Relaxed crystal structures

Ag3SbSe2S2 (C2), relaxed in r2SCAN+rVV10:
{"group": "C2", "cell": {"a": 12.667, "b": 5.693, "c": 6.149, "beta": 118.56}, "sites": [["Ag", "2a", 0, 0, 0], ["Ag", "4c", 0.2191, 0.3449, 0.2693], ["Sb", "2b", 0, 0.4451, 0.5], ["Se", "4c", 0.1433, 0.1699, 0.8353], ["S", "4c", 0.1104, 0.6732, 0.3519]]}

Ag3BiSe2S2 (C2), relaxed in r2SCAN+rVV10:
{"group": "C2", "cell": {"a": 12.813, "b": 5.648, "c": 6.311, "beta": 119.16}, "sites": [["Ag", "2a", 0, 0, 0], ["Ag", "4c", 0.2138, 0.3585, 0.2574], ["Bi", "2b", 0, 0.4547, 0.5], ["Se", "4c", 0.1468, 0.157, 0.8525], ["S", "4c", 0.1195, 0.6974, 0.3531]]}

Ag3AsTe2S2 (C2), relaxed in r2SCAN+rVV10:
{"group": "C2", "cell": {"a": 12.502, "b": 5.77, "c": 6.297, "beta": 118.86}, "sites": [["Ag", "2a", 0, 0, 0], ["Ag", "4c", 0.2082, 0.3389, 0.2819], ["As", "2b", 0, 0.476, 0.5], ["Te", "4c", 0.1531, 0.1853, 0.8336], ["S", "4c", 0.1038, 0.6771, 0.3585]]}

Ag3SbTe2S2 (C2), relaxed in r2SCAN+rVV10:
{"group": "C2", "cell": {"a": 12.936, "b": 5.84, "c": 6.374, "beta": 118.38}, "sites": [["Ag", "2a", 0, 0, 0], ["Ag", "4c", 0.2109, 0.3493, 0.2837], ["Sb", "2b", 0, 0.4807, 0.5], ["Te", "4c", 0.1523, 0.1761, 0.8458], ["S", "4c", 0.1121, 0.6927, 0.3533]]}

Au3SbSe2S2 (C2), relaxed in r2SCAN+rVV10:
{"group": "C2", "cell": {"a": 12.481, "b": 6.174, "c": 5.63, "beta": 114.85}, "sites": [["Au", "2a", 0, 0, 0], ["Au", "4c", 0.2585, 0.1519, 0.2504], ["Sb", "2b", 0, 0.3848, 0.5], ["Se", "4c", 0.135, 0.0696, 0.7943], ["S", "4c", 0.1092, 0.588, 0.3169]]}

Ag3TaSe2S2 (C2), relaxed in r2SCAN+rVV10:
{"group": "C2", "cell": {"a": 12.408, "b": 5.74, "c": 5.931, "beta": 116.95}, "sites": [["Ag", "2a", 0, 0, 0], ["Ag", "4c", 0.2251, 0.341, 0.2888], ["Ta", "2b", 0, 0.4249, 0.5], ["Se", "4c", 0.1418, 0.1732, 0.8273], ["S", "4c", 0.0998, 0.6573, 0.3441]]}
